Relaxed structures: P63/mmc Hf(0001) on Fm-3m CaF2(111)

4 cells of Hf(0001) on 3 of CaF2(111), with [2-1-10] along [1-21]; the film is strained by +4.4% and +4.4% in the plane and −1.7% along its normal. The learned potential PET-MAD placed the film on the substrate, for up to three pairs of terminations. DFT then relaxed up to 6 Å on each side of the interface, with the rest of the substrate held and the rest of the film rigid, and the same atoms of each slab alone.

The strained slab of P63/mmc Hf(0001) alone (Hf20), relaxed in r2SCAN+rVV10:
20
Lattice="0 6.6465 0 -5.7561 -3.3233 0 0 0 23.04" pbc="T T F"
Hf -5.599 -0.059 6.721
Hf -2.719 1.603 6.721
Hf -5.597 3.262 6.722
Hf -2.717 4.923 6.722
Hf -3.681 -0.065 9.028
Hf -0.803 1.597 9.029
Hf -3.681 3.259 9.03
Hf -0.803 4.92 9.03
Hf -5.597 -0.06 11.52
Hf -2.719 1.601 11.52
Hf -5.597 3.263 11.52
Hf -2.719 4.925 11.52
Hf -3.68 -0.064 14.047
Hf -0.802 1.597 14.047
Hf -3.68 3.259 14.047
Hf -0.802 4.92 14.047
Hf -5.6 -0.069 16.404
Hf -2.722 1.593 16.404
Hf -5.6 3.254 16.404
Hf -2.722 4.916 16.404
